Relaxed structures from a DFT study of W on Ga's site in GaAl7N8 (Cm)

They can include metastable forms and reference structures, such as a clean host or a free molecule. Learned potentials proposed many of the starting structures, and made any amorphous part.

A periodic cell (Al56Ga7N64W, atomic moments summing to 2.4 μB), relaxed in r2SCAN:
128
Lattice="-10.0192 -6.2314 0.0014 10.0192 -6.2314 -0.0014 -0.0004 -6.2314 10.7936" pbc="T T T"
N -1.928 -9.329 0.008
N 7.987 -6.251 0.014
N -6.942 -6.227 0.001
Al -5.014 -6.231 0.004
Ga -0.006 -6.243 -0.001
N 3.107 -6.234 0.003
Al 5.014 -6.232 0.004
N -1.906 -3.123 0.006
Al 0.004 -3.128 0.01
Ga 5 -3.11 -0.002
Al -2.524 -10.878 0.907
Al 2.569 -10.885 0.938
Al -7.529 -7.798 0.917
Al -2.511 -7.783 0.912
N 0.603 -7.832 0.911
Al 2.495 -7.787 0.904
N 5.618 -7.761 0.93
Al 7.505 -7.822 0.927
N -4.408 -7.749 0.927
N -4.403 -4.706 0.925
Al -2.505 -4.676 0.908
N 0.61 -4.657 0.925
Al 2.502 -4.68 0.907
N 5.609 -4.699 0.927
N 0.611 -1.629 0.947
N 0.689 -10.796 1.029
N -1.893 -10.9 2.699
N 3.138 -10.909 2.726
N -6.909 -7.786 2.707
Al -5.011 -7.785 2.707
N -1.899 -7.794 2.703
Al 0.004 -7.794 2.693
N 3.106 -7.785 2.702
Al 5.006 -7.788 2.705
N 8.119 -7.796 2.709
Al -4.989 -4.676 2.715
N -1.903 -4.67 2.702
Al 0.001 -4.674 2.704
N 3.105 -4.676 2.703
Al 5.002 -4.673 2.705
Al 0.001 -1.571 2.711
Al 0.006 -10.894 2.762
Al -2.493 -12.464 3.597
N 0.594 -12.468 3.61
Al 2.5 -12.465 3.599
Al -7.506 -9.348 3.603
N -4.42 -9.346 3.599
Al -2.517 -9.344 3.594
N 0.632 -9.337 3.578
Al 2.527 -9.344 3.605
N 5.606 -9.344 3.6
Al 7.509 -9.348 3.6
N -4.375 -6.235 3.567
Al -2.48 -6.234 3.602
N 0.586 -6.234 3.6
Al 2.489 -6.23 3.594
N 5.63 -6.229 3.56
N 0.619 -3.123 3.577
N -1.902 -12.461 5.397
Al 0.004 -12.466 5.405
N 3.054 -12.465 5.398
Ga 5.006 -12.464 5.397
N 3.112 -9.35 5.401
Ga 10.015 -9.353 5.409
N -6.913 -9.346 5.404
Al -5.007 -9.346 5.4
N -1.957 -9.345 5.395
Ga -0.004 -9.349 5.397
Al 5.017 -9.345 5.399
N 8.061 -9.346 5.396
N -1.901 -6.231 5.403
Al 0.007 -6.224 5.407
N 3.05 -6.229 5.396
Ga 5.005 -6.228 5.397
Al -2.499 -14.016 6.302
N 0.613 -13.985 6.32
Al 2.506 -14.023 6.306
Al -7.522 -10.899 6.309
N -4.39 -10.871 6.319
Al -2.5 -10.907 6.301
N 0.613 -10.938 6.322
Al 2.509 -10.904 6.305
N 5.619 -10.872 6.318
Al 7.513 -10.905 6.297
N -4.392 -7.822 6.322
Al -2.501 -7.783 6.303
N 0.622 -7.767 6.302
Al 2.515 -7.796 6.297
N 5.629 -7.819 6.316
N 0.605 -4.7 6.338
Al -0.014 -17.129 8.144
N -1.9 -14.014 8.099
Al 0.005 -14.009 8.095
N 3.12 -14.021 8.095
N -6.889 -10.894 8.095
Al -4.995 -10.896 8.095
N -1.901 -10.908 8.097
Al 0.001 -10.915 8.1
N 3.111 -10.904 8.097
Al 5.009 -10.902 8.097
N 8.101 -10.902 8.084
Al -5.007 -7.789 8.098
N -1.887 -7.779 8.101
Al 0.011 -7.832 8.06
N 3.135 -7.813 8.085
Al 5.027 -7.799 8.092
N 0.707 -6.281 8.837
Al -2.493 -15.577 8.996
Al 2.506 -15.571 8.987
N 0.617 -15.546 8.976
Al -7.432 -12.476 8.959
N -4.426 -12.463 8.997
Al -2.516 -12.462 8.992
N 0.625 -12.46 8.958
Al 2.522 -12.464 8.994
N 5.595 -12.463 8.992
Al 7.491 -12.448 8.975
N 0.592 -9.36 8.994
Al 2.5 -9.352 8.99
N -4.375 -9.342 8.957
Al -2.482 -9.344 8.996
N 5.634 -9.349 8.959
W -0.022 -18.514 10.688
Al -0.015 -15.611 10.766
N 3.065 -15.574 10.789
Ga 5.012 -15.573 10.788
N -1.965 -12.462 10.792
N 3.048 -9.348 10.791

A periodic cell (Al28Ga3N32W, atomic moments summing to 2.4 μB), relaxed in r2SCAN:
64
Lattice="-5.0094 -6.2314 -5.3961 5.0094 -6.2314 5.3961 -5.0098 -6.2314 5.3975" pbc="T T T"
Al -5.008 -7.806 -2.668
N -4.36 -9.352 -1.85
Al -7.505 -9.347 -1.824
Al -2.47 -9.332 -1.831
N -4.402 -6.22 -1.832
Al -2.491 -6.22 -1.834
Al -2.469 -3.109 -1.831
Ga -4.992 -9.356 -0.024
N -6.946 -9.344 -0.026
N -1.885 -9.321 -0.026
Al -4.988 -6.22 -0.023
N -1.946 -6.22 -0.028
N -1.885 -3.118 -0.026
Al -7.459 -10.929 0.866
N -4.34 -10.905 0.918
Al -2.452 -10.887 0.882
N -4.379 -7.754 0.875
Al -2.488 -7.776 0.884
N 0.634 -7.793 0.893
Al -2.488 -4.664 0.884
N 0.634 -4.647 0.893
N 0.629 -10.755 0.962
N 0.63 -1.685 0.961
Al -5.007 -7.805 2.632
N -6.882 -14.001 2.676
Al -4.981 -14.004 2.676
N -1.882 -14.019 2.694
N -6.882 -10.902 2.676
Al -4.981 -10.899 2.675
N -1.882 -10.884 2.694
Al 0.002 -10.866 2.728
N -1.872 -7.781 2.677
Al 0.031 -7.772 2.675
N -1.872 -4.659 2.677
Al 0.031 -4.668 2.675
N -4.359 -6.22 3.412
N -4.365 -12.452 3.538
N 0.649 -9.319 3.547
N 0.645 -6.22 3.546
N -4.403 -15.574 3.577
Al -2.472 -12.451 3.575
N -4.403 -9.329 3.576
Al -2.495 -9.324 3.572
Al -2.429 -6.22 3.6
Al 2.542 -6.22 3.564
Al -5.008 -15.517 5.37
Ga -5.004 -12.452 5.369
N -1.883 -12.451 5.376
Al -5.008 -9.386 5.369
N -1.936 -9.326 5.37
Ga 0.018 -9.316 5.373
W -4.7 -6.22 5.376
N -1.711 -6.221 5.372
Al 0.156 -6.22 5.374
N 3.042 -6.22 5.37
Al -2.485 -14.011 6.272
Al -2.485 -10.891 6.271
N 0.631 -10.918 6.272
N 0.669 -7.767 6.315
Al 2.558 -7.783 6.279
Al -2.449 -7.743 6.263
Al 0.002 -10.866 8.029
N -1.88 -14.015 8.063
N -1.88 -10.887 8.063

A periodic cell (Al28Ga3N32W, charge +2, net moment 1 μB), relaxed in HSE06:
64
Lattice="-5.0094 -6.2314 -5.3961 5.0094 -6.2314 5.3961 -5.0098 -6.2314 5.3975" pbc="T T T"
Al -5.024 -7.805 -2.635
N -4.381 -9.353 -1.84
Al -2.489 -9.348 -1.803
N -4.414 -6.23 -1.82
Al -2.504 -6.23 -1.804
Al -2.489 -3.111 -1.803
W -9.922 -12.461 0.034
N -6.966 -12.461 0.007
N -1.862 -12.461 0.015
N -6.963 -9.341 -0.002
Ga -5.007 -9.344 -0.008
N -1.909 -9.345 0
Al -5.006 -6.23 -0.001
N -1.954 -6.23 -0.007
Ga -0.006 -6.23 -0.006
N -1.909 -3.114 0
Al -7.441 -10.877 0.92
N -4.397 -10.939 0.911
Al -2.516 -10.864 0.933
N 0.596 -10.843 0.894
N -4.394 -7.755 0.912
Al -2.502 -7.782 0.9
N 0.618 -7.809 0.921
Al -2.502 -4.677 0.9
N 0.618 -4.651 0.921
N 0.596 -1.616 0.894
N -6.908 -14.018 2.702
Al -5.001 -14.008 2.699
N -1.896 -14.026 2.703
N -6.908 -10.904 2.702
Al -5.001 -10.915 2.699
N -1.896 -10.896 2.703
Al -5.023 -7.823 2.663
N -1.895 -7.794 2.695
Al 0.008 -7.788 2.696
N -1.895 -4.665 2.695
Al 0.008 -4.671 2.696
Al -0.014 -10.886 2.761
N -4.418 -15.577 3.587
Al -2.512 -15.583 3.593
N -4.385 -12.461 3.559
Al -2.493 -12.461 3.601
N -4.418 -9.346 3.587
Al -2.512 -9.339 3.593
N 0.628 -9.338 3.556
N -4.365 -6.23 3.57
Al -2.421 -6.23 3.564
N 0.594 -6.23 3.605
Al 2.491 -6.23 3.561
Al -5.033 -15.497 5.362
N -1.897 -12.461 5.393
Al -5.033 -9.425 5.362
N -1.954 -9.35 5.394
Ga 0.003 -9.347 5.388
Al -0.002 -6.23 5.395
Al -2.499 -14.006 6.295
Al -2.499 -10.916 6.295
N 0.615 -10.936 6.308
Al -2.432 -7.814 6.316
N 0.613 -7.752 6.308
Al 2.493 -7.827 6.329
N -1.897 -14.011 8.1
N -1.897 -10.911 8.1
Al -0.013 -10.868 8.059

A periodic cell (Al28Ga3N32W, charge +1, net moment 2 μB), relaxed in HSE06:
64
Lattice="-5.0094 -6.2314 -5.3961 5.0094 -6.2314 5.3961 -5.0098 -6.2314 5.3975" pbc="T T T"
Al -5.027 -7.81 -2.649
N -4.38 -9.358 -1.832
Al -2.486 -9.349 -1.798
N -4.417 -6.23 -1.816
Al -2.508 -6.23 -1.806
Al -2.486 -3.11 -1.799
N -7.008 -12.461 0.002
Al -5.03 -12.461 0.004
Ga -5.007 -9.352 -0.006
N -6.959 -9.337 -0.006
N -1.907 -9.348 0.002
Al -0.015 -9.293 -0.008
Al -5.004 -6.23 -0.007
N -1.959 -6.23 -0.004
Ga -0.009 -6.23 -0.005
Al -0.015 -3.167 -0.008
N -1.907 -3.111 0.001
Al -7.472 -10.864 0.931
N -4.401 -10.943 0.919
Al -2.499 -10.896 0.908
N -4.392 -7.762 0.9
Al -2.5 -7.791 0.897
N 0.619 -7.804 0.92
Al -2.5 -4.668 0.897
N 0.618 -4.655 0.92
N 0.624 -10.805 0.957
N 0.624 -1.655 0.957
N -6.9 -14.019 2.711
Al -4.998 -14.014 2.705
N -1.906 -14.025 2.702
N -6.9 -10.903 2.711
Al -4.999 -10.908 2.705
N -1.906 -10.897 2.703
Al -0.017 -10.881 2.747
Al -5.026 -7.818 2.653
N -1.891 -7.798 2.692
Al 0.01 -7.786 2.697
N -1.891 -4.661 2.692
Al 0.01 -4.674 2.697
N -4.373 -6.23 3.477
Al -2.448 -6.23 3.544
N -4.419 -15.585 3.598
Al -2.513 -15.581 3.591
N -4.384 -12.461 3.561
Al -2.49 -12.461 3.598
N -4.419 -9.337 3.598
Al -2.513 -9.341 3.591
N 0.629 -9.333 3.565
N 0.588 -6.23 3.61
Al 2.499 -6.229 3.587
N -1.897 -12.461 5.393
N -1.95 -9.354 5.391
Ga 0.002 -9.338 5.39
W -4.824 -6.23 5.393
N 3.118 -6.23 5.396
Al -2.499 -14.005 6.294
Al -2.499 -10.917 6.294
N 0.617 -10.929 6.296
Al -2.463 -7.826 6.327
Al 2.51 -7.795 6.305
N 0.608 -7.748 6.315
Al -0.017 -10.873 8.049
N -1.905 -14.014 8.094
N -1.905 -10.908 8.094

A periodic cell (Al28Ga3N32W, net moment 3 μB), relaxed in HSE06:
64
Lattice="-5.0094 -6.2314 -5.3961 5.0094 -6.2314 5.3961 -5.0098 -6.2314 5.3975" pbc="T T T"
Al -5.017 -7.754 -2.718
N -4.383 -9.337 -1.855
Al -7.516 -9.35 -1.815
Al -2.49 -9.345 -1.816
N -4.385 -6.23 -1.783
Al -2.495 -6.23 -1.81
Al -2.49 -3.115 -1.816
N -1.896 -9.35 -0.01
N -6.94 -9.328 -0.023
Ga -4.997 -9.335 -0.03
Al -4.986 -6.23 -0.002
N -1.942 -6.23 -0.008
N -1.896 -3.109 -0.01
W -0.003 -12.461 0.186
Al -7.449 -10.867 0.903
N -4.41 -10.932 0.903
Al -2.517 -10.893 0.904
N 0.687 -10.738 0.933
N -4.382 -7.765 0.902
Al -2.493 -7.789 0.896
N 0.629 -7.795 0.907
Al -2.493 -4.67 0.896
N 0.629 -4.665 0.907
N 0.687 -1.721 0.933
N -6.889 -14.017 2.699
Al -4.993 -14.018 2.69
N -1.914 -14.031 2.693
N -6.888 -10.905 2.698
Al -4.993 -10.905 2.69
N -1.913 -10.891 2.693
Al -0.007 -10.937 2.678
Al -5.004 -7.787 2.673
N -1.892 -7.794 2.69
Al 0.007 -7.797 2.684
N -1.892 -4.666 2.689
Al 0.007 -4.662 2.685
N -4.377 -12.462 3.545
N 0.626 -9.353 3.541
N -4.382 -6.23 3.496
Al 2.482 -6.229 3.541
N -4.412 -15.578 3.578
Al -2.481 -12.461 3.581
N -4.412 -9.344 3.578
Al -2.507 -9.341 3.581
Al -2.495 -6.23 3.564
N 0.581 -6.23 3.577
Al -5.001 -15.517 5.368
Ga -5.007 -12.461 5.38
N -1.886 -12.461 5.381
Al -5.001 -9.406 5.368
N -1.93 -9.362 5.373
Ga 0.013 -9.356 5.366
N -1.942 -6.23 5.392
Al 0 -6.23 5.378
N 2.989 -6.23 5.352
Al -2.487 -14.009 6.281
Al -2.487 -10.913 6.281
N 0.627 -10.926 6.298
Al -2.44 -7.824 6.3
N 0.6 -7.759 6.299
Al 2.492 -7.798 6.301
N -1.898 -14.019 8.078
N -1.898 -10.903 8.078
Al 0.005 -10.904 8.069

A periodic cell (Al28Ga3N32W, charge -2, net moment 5 μB), relaxed in HSE06:
64
Lattice="-5.0094 -6.2314 -5.3961 5.0094 -6.2314 5.3961 -5.0098 -6.2314 5.3975" pbc="T T T"
Al -4.998 -7.751 -2.735
Al -7.511 -9.354 -1.803
N -4.38 -9.334 -1.835
Al -2.491 -9.343 -1.803
N -4.399 -6.23 -1.765
Al -2.503 -6.23 -1.791
Al -2.491 -3.117 -1.803
N -6.827 -12.461 0.003
N -6.938 -9.339 -0.017
Ga -5.003 -9.323 -0.005
N -1.924 -9.324 0.008
Al -5.005 -6.23 0.026
N -1.957 -6.23 0.013
Ga -0.005 -6.23 -0.005
N -1.924 -3.135 0.007
Al -7.44 -10.91 0.91
N -4.426 -10.891 0.945
Al -2.523 -10.88 0.912
N -4.404 -7.755 0.937
Al -2.513 -7.785 0.92
N 0.607 -7.827 0.882
Al -2.513 -4.675 0.92
N 0.607 -4.633 0.882
N 0.75 -10.784 0.979
N 0.75 -1.676 0.979
N -6.878 -14.01 2.731
Al -4.994 -14.027 2.717
N -1.904 -14.035 2.71
N -6.878 -10.913 2.731
Al -4.994 -10.896 2.717
N -1.904 -10.887 2.71
Al 0.011 -10.94 2.661
N -1.865 -7.81 2.691
Al 0.019 -7.814 2.669
N -1.865 -4.649 2.691
Al 0.019 -4.646 2.669
Al -5.01 -7.763 2.76
N -4.24 -6.23 3.449
N 0.561 -6.23 3.525
N -4.396 -15.572 3.593
N -4.371 -12.461 3.557
Al -2.475 -12.461 3.582
N -4.396 -9.351 3.593
N 0.629 -9.357 3.561
Al -2.501 -9.337 3.593
Al -2.409 -6.229 3.595
Al 2.473 -6.23 3.552
Al -5.011 -15.646 5.385
N -1.907 -12.461 5.389
N -1.929 -9.351 5.379
Ga 0.006 -9.368 5.391
Al -5.011 -9.277 5.385
Al 0.124 -6.23 5.388
N 2.658 -6.23 5.383
W 4.759 -6.23 5.384
Al -2.512 -14.029 6.276
Al -2.512 -10.893 6.276
N 0.605 -10.937 6.333
Al -2.43 -7.781 6.306
N 0.583 -7.8 6.341
Al 2.486 -7.811 6.308
N -1.921 -14.026 8.064
N -1.921 -10.896 8.064
Al -0.001 -10.928 8.156

A periodic cell (Al28Ga3N32W, charge -1, net moment 2 μB), relaxed in HSE06:
64
Lattice="-5.0094 -6.2314 -5.3961 5.0094 -6.2314 5.3961 -5.0098 -6.2314 5.3975" pbc="T T T"
Al -4.97 -7.781 -2.707
Al -7.51 -9.364 -1.803
N -4.378 -9.355 -1.836
Al -2.483 -9.351 -1.802
N -4.407 -6.241 -1.766
Al -2.503 -6.241 -1.794
Al -2.485 -3.131 -1.802
N -6.955 -9.365 -0.011
Ga -5.018 -9.339 -0.004
N -1.916 -9.329 0.005
Al -5.012 -6.241 0.021
N -1.949 -6.241 0.006
N -1.916 -3.153 0.004
Al -7.469 -10.944 0.914
N -4.423 -10.91 0.94
Al -2.547 -10.84 0.925
N 0.605 -7.856 0.891
N -4.4 -7.765 0.929
Al -2.504 -7.787 0.911
Al -2.503 -4.694 0.911
N 0.606 -4.627 0.891
N 0.706 -10.913 0.963
N 0.708 -1.57 0.964
N -6.884 -14.022 2.728
Al -5.001 -14.035 2.721
N -1.882 -14.038 2.696
N -6.886 -10.923 2.727
Al -5.003 -10.91 2.722
N -1.883 -10.906 2.695
Al 0.038 -10.933 2.689
Al -5.003 -7.791 2.729
N -1.887 -7.812 2.695
Al -0.001 -7.822 2.669
N -1.886 -4.67 2.694
Al 0.001 -4.661 2.67
N -4.303 -6.241 3.508
N 0.556 -6.242 3.536
Al 2.436 -6.241 3.494
N -4.398 -15.587 3.595
N -4.366 -12.473 3.556
Al -2.472 -12.472 3.583
N -4.399 -9.358 3.594
N 0.63 -9.358 3.561
Al -2.503 -9.349 3.594
Al -2.438 -6.241 3.608
W 4.583 -6.244 5.275
Al -5.002 -15.693 5.396
Ga -5.006 -12.472 5.395
N -1.912 -12.473 5.392
Ga -0.007 -9.374 5.393
Al -5.002 -9.252 5.395
N -1.944 -9.349 5.385
N -1.831 -6.242 5.396
Al 0.08 -6.241 5.391
N 2.692 -6.24 5.385
Al -2.516 -14.046 6.273
Al -2.514 -10.899 6.274
N 0.61 -10.949 6.325
Al 2.464 -7.873 6.321
Al -2.458 -7.771 6.311
N 0.588 -7.802 6.336
N -1.915 -14.04 8.066
N -1.913 -10.907 8.067
Al 0.008 -10.921 8.125

A periodic cell (Al28Ga3N32W, charge -2, net moment 1 μB), relaxed in HSE06:
64
Lattice="-5.0094 -6.2314 -5.3961 5.0094 -6.2314 5.3961 -5.0098 -6.2314 5.3975" pbc="T T T"
Al -5.006 -7.772 -2.677
Al -7.515 -9.358 -1.805
N -4.395 -9.329 -1.801
Al -2.515 -9.322 -1.791
Al -2.531 -6.229 -1.778
Al -2.514 -3.135 -1.79
N -4.43 -6.23 -1.74
N -6.822 -12.461 0.031
Al -4.901 -12.461 0.001
N -6.978 -9.377 -0.007
Ga -5.031 -9.351 0.017
N -1.933 -9.339 0.013
N -1.983 -6.23 0.023
Ga -0.027 -6.231 -0.001
N -1.932 -3.121 0.014
N -2.078 -12.462 0.098
Al -7.526 -10.933 0.927
N -4.397 -10.917 0.943
Al -2.498 -10.896 0.934
Al -2.518 -7.793 0.935
N 0.578 -7.847 0.865
Al -2.519 -4.667 0.936
N 0.577 -4.615 0.865
N 0.633 -10.881 1.006
N -4.427 -7.773 0.95
N 0.632 -1.581 1.007
N -6.905 -13.994 2.729
Al -5.01 -14.002 2.709
N -1.895 -14.027 2.733
N -6.904 -10.927 2.729
Al -5.009 -10.919 2.71
N -1.895 -10.895 2.732
Al 0.004 -10.919 2.719
Al -5.09 -7.826 2.742
N -1.818 -7.822 2.689
Al 0.078 -7.812 2.676
N -1.819 -4.638 2.69
Al 0.078 -4.648 2.676
N -4.072 -6.232 3.3
N -4.398 -15.532 3.576
N -4.387 -12.461 3.566
Al -2.492 -12.461 3.597
N -4.399 -9.388 3.577
N 0.616 -9.362 3.595
Al -2.505 -9.333 3.591
Al -2.248 -6.23 3.59
N 0.626 -6.23 3.569
Al 2.681 -6.226 3.62
W -4.994 -6.228 4.886
Al -5.027 -15.701 5.372
N -1.926 -12.461 5.405
Al -0.014 -12.461 5.448
N -1.969 -9.313 5.388
Ga -0.021 -9.341 5.414
Al -5.027 -9.225 5.375
Al -2.554 -14.045 6.26
Al -2.555 -10.876 6.259
N 0.581 -10.918 6.349
Al -2.519 -7.758 6.323
N 0.612 -7.774 6.339
Al 2.511 -7.796 6.332
N -1.992 -14.094 8.027
N -1.997 -10.825 8.024
Al -0.085 -10.865 8.144

A periodic cell (Al28Ga3N32W, charge -2, net moment 3 μB), relaxed in HSE06:
64
Lattice="-5.0094 -6.2314 -5.3961 5.0094 -6.2314 5.3961 -5.0098 -6.2314 5.3975" pbc="T T T"
Al -5.005 -7.789 -2.686
Al -7.512 -9.367 -1.81
N -4.383 -9.337 -1.811
Al -2.5 -9.344 -1.801
N -4.425 -6.23 -1.774
Al -2.526 -6.23 -1.789
Al -2.5 -3.116 -1.801
N -6.869 -12.461 0.015
N -6.973 -9.365 -0.016
Al -0.018 -9.41 -0.019
Ga -5.028 -9.338 0.011
N -1.932 -9.339 0.009
N -1.979 -6.23 0.012
Ga -0.023 -6.23 -0.007
N -1.933 -3.12 0.009
Al -0.018 -3.049 -0.019
N -2.155 -12.461 0.146
Al -7.514 -10.912 0.92
N -4.425 -10.909 0.944
Al -2.53 -10.875 0.946
N -4.42 -7.767 0.932
Al -2.519 -7.791 0.928
N 0.596 -7.827 0.869
Al -2.519 -4.669 0.928
N 0.596 -4.633 0.869
N 0.638 -10.833 0.984
N 0.638 -1.626 0.984
N -6.909 -14.003 2.724
Al -5.015 -14.023 2.713
N -1.895 -14.033 2.73
N -6.908 -10.92 2.725
Al -5.015 -10.9 2.713
N -1.895 -10.889 2.73
Al 0.005 -10.902 2.71
N -1.81 -7.823 2.679
Al 0.081 -7.798 2.679
Al 0.081 -4.662 2.679
N -1.81 -4.637 2.679
Al -5.048 -7.756 2.767
N -4.093 -6.23 3.308
N -4.398 -15.561 3.583
N -4.39 -12.461 3.555
Al -2.49 -12.461 3.591
N -4.398 -9.361 3.583
N 0.626 -9.354 3.585
Al -2.503 -9.324 3.586
Al -2.294 -6.23 3.559
N 0.633 -6.23 3.576
Al 2.691 -6.229 3.656
N -1.916 -12.461 5.392
Al -0.005 -12.461 5.427
Ga -0.019 -9.353 5.407
N -1.964 -9.326 5.38
Al 0.087 -6.23 5.393
Al -2.531 -14.034 6.267
Al -2.531 -10.888 6.268
N 0.589 -10.924 6.328
Al -2.504 -7.779 6.315
N 0.584 -7.781 6.34
Al 2.479 -7.815 6.343
N -1.962 -14.069 8.032
N -1.962 -10.853 8.032
Al -0.039 -10.935 8.164
W -0.068 -12.461 10.457

A periodic cell (Al28Ga3N32W, net moment 1 μB), relaxed in HSE06:
64
Lattice="-5.0094 -6.2314 -5.3961 5.0094 -6.2314 5.3961 -5.0098 -6.2314 5.3975" pbc="T T T"
Al -5.034 -7.814 -2.685
N -4.38 -9.359 -1.841
Al -2.488 -9.348 -1.812
N -4.419 -6.233 -1.825
Al -2.511 -6.231 -1.822
Al -2.49 -3.114 -1.808
W -9.646 -12.388 -0.016
Ga -4.999 -9.36 -0.02
N -6.949 -9.334 -0.017
N -1.913 -9.342 -0.01
Al -0.024 -9.3 -0.014
Al -5.003 -6.234 -0.015
N -1.967 -6.231 -0.015
Al -0.024 -3.153 -0.01
N -1.916 -3.119 -0.013
Al -7.476 -10.855 0.924
N -4.391 -10.949 0.908
Al -2.472 -10.922 0.881
N -4.395 -7.771 0.885
Al -2.505 -7.794 0.892
N 0.616 -7.799 0.903
Al -2.507 -4.665 0.889
N 0.616 -4.662 0.902
N 0.644 -10.737 1.003
N 0.616 -1.705 0.965
Al -5.036 -7.82 2.643
N -6.895 -14.016 2.699
Al -4.994 -14.02 2.689
N -1.914 -14.028 2.701
N -6.887 -10.905 2.705
Al -4.989 -10.91 2.694
N -1.914 -10.897 2.7
Al -0.027 -10.879 2.747
N -1.878 -7.801 2.679
Al 0.02 -7.786 2.688
N -1.882 -4.659 2.678
Al 0.019 -4.676 2.685
N -4.358 -6.255 3.393
Al -2.469 -6.226 3.524
N -4.421 -15.594 3.589
Al -2.515 -15.588 3.583
N -4.384 -12.466 3.551
Al -2.49 -12.464 3.588
N -4.42 -9.341 3.587
Al -2.515 -9.336 3.582
N 0.627 -9.332 3.567
N 0.599 -6.231 3.599
Al 2.53 -6.227 3.607
Ga -5.024 -12.461 5.38
N -1.897 -12.46 5.385
N -1.946 -9.35 5.379
Ga 0.003 -9.331 5.391
N -2.001 -6.231 5.384
Al -0.023 -6.233 5.389
N 3.15 -6.228 5.386
Al -2.503 -14.007 6.283
Al -2.503 -10.912 6.282
N 0.611 -10.928 6.286
Al -2.512 -7.826 6.319
Al 2.547 -7.771 6.282
N 0.624 -7.746 6.307
N -1.916 -14.022 8.079
N -1.912 -10.905 8.078
Al -0.025 -10.898 8.051

A periodic cell (Al28Ga3N32W, charge +2, net moment 1 μB), relaxed in DD-RSH-CAM:
64
Lattice="-5.0094 -6.2314 -5.3961 5.0094 -6.2314 5.3961 -5.0098 -6.2314 5.3975" pbc="T T T"
Al -5.024 -7.805 -2.634
N -4.38 -9.352 -1.843
Al -2.489 -9.347 -1.804
N -4.415 -6.23 -1.818
Al -2.505 -6.23 -1.804
Al -2.489 -3.112 -1.804
W -9.928 -12.461 0.032
N -6.963 -12.461 0.007
N -1.865 -12.461 0.015
N -6.964 -9.342 -0.001
Ga -5.005 -9.344 -0.008
N -1.91 -9.344 0
Al -5.007 -6.23 0.001
N -1.955 -6.23 -0.008
N -1.91 -3.115 0
Al -7.441 -10.878 0.919
N -4.395 -10.94 0.913
Al -2.516 -10.862 0.934
N 0.593 -10.847 0.892
N -4.394 -7.753 0.914
Al -2.502 -7.78 0.9
N 0.618 -7.812 0.922
Al -2.502 -4.679 0.9
N 0.618 -4.648 0.922
N 0.593 -1.612 0.892
N -6.908 -14.018 2.7
Al -5.001 -14.006 2.698
N -1.895 -14.027 2.704
N -6.908 -10.904 2.7
Al -5.001 -10.916 2.698
N -1.895 -10.895 2.704
Al -5.022 -7.823 2.663
N -1.895 -7.794 2.696
Al 0.008 -7.789 2.696
N -1.895 -4.666 2.696
Al 0.008 -4.67 2.696
Al -0.014 -10.887 2.762
N -4.419 -15.576 3.587
Al -2.512 -15.584 3.594
N -4.384 -12.461 3.557
Al -2.493 -12.461 3.601
N -4.419 -9.347 3.587
Al -2.512 -9.338 3.594
N 0.629 -9.339 3.554
N -4.365 -6.23 3.574
Al -2.42 -6.23 3.565
N 0.595 -6.23 3.604
Al 2.491 -6.23 3.559
Al -5.033 -15.498 5.362
Ga -5.014 -12.461 5.392
N -1.899 -12.461 5.394
Al -5.033 -9.424 5.362
N -1.955 -9.349 5.395
Ga 0.005 -9.347 5.388
Al 0.002 -6.23 5.396
Al -2.499 -14.008 6.295
Al -2.499 -10.915 6.295
N 0.615 -10.938 6.31
Al -2.432 -7.813 6.315
N 0.614 -7.751 6.309
Al 2.493 -7.828 6.33
N -1.897 -14.012 8.1
N -1.897 -10.911 8.1
Al -0.013 -10.868 8.06

A periodic cell (Al28Ga3N32W, charge +1, net moment 2 μB), relaxed in DD-RSH-CAM:
64
Lattice="-5.0094 -6.2314 -5.3961 5.0094 -6.2314 5.3961 -5.0098 -6.2314 5.3975" pbc="T T T"
Al -5.024 -7.81 -2.652
N -4.379 -9.357 -1.835
Al -2.485 -9.349 -1.8
N -4.416 -6.23 -1.815
Al -2.507 -6.23 -1.806
Al -2.485 -3.111 -1.8
N -7.014 -12.461 0.001
Al -5.031 -12.461 0.004
Ga -5.005 -9.351 -0.007
N -6.959 -9.337 -0.005
N -1.907 -9.348 0.001
Al -0.014 -9.295 -0.006
Al -5.004 -6.23 -0.005
N -1.96 -6.23 -0.004
Ga -0.006 -6.23 -0.004
Al -0.014 -3.164 -0.006
N -1.907 -3.112 0.001
Al -7.474 -10.863 0.931
N -4.402 -10.945 0.919
Al -2.501 -10.894 0.91
N -4.391 -7.76 0.902
Al -2.5 -7.79 0.898
N 0.619 -7.807 0.921
Al -2.5 -4.669 0.898
N 0.619 -4.652 0.921
N 0.625 -10.811 0.954
N 0.625 -1.649 0.954
N -6.899 -14.019 2.71
Al -4.998 -14.013 2.705
N -1.904 -14.025 2.703
N -6.899 -10.904 2.71
Al -4.998 -10.909 2.705
N -1.904 -10.897 2.703
Al -0.015 -10.881 2.744
Al -5.024 -7.816 2.654
N -1.89 -7.798 2.692
Al 0.011 -7.788 2.697
N -1.891 -4.662 2.692
Al 0.011 -4.672 2.697
N -4.372 -6.23 3.484
Al -2.448 -6.23 3.542
N -4.418 -15.585 3.598
Al -2.512 -15.581 3.591
N -4.382 -12.461 3.559
Al -2.488 -12.461 3.598
N -4.418 -9.337 3.598
Al -2.512 -9.341 3.591
N 0.631 -9.334 3.562
N 0.587 -6.23 3.609
Al 2.498 -6.229 3.583
N -1.898 -12.461 5.394
N -1.95 -9.354 5.391
Ga 0.004 -9.34 5.389
W -4.844 -6.23 5.394
N 3.105 -6.23 5.396
Al -2.499 -14.006 6.294
Al -2.5 -10.916 6.294
N 0.618 -10.932 6.298
Al -2.464 -7.828 6.327
Al 2.508 -7.797 6.307
N 0.608 -7.746 6.315
N -1.903 -14.015 8.094
N -1.903 -10.907 8.093
Al -0.015 -10.875 8.051
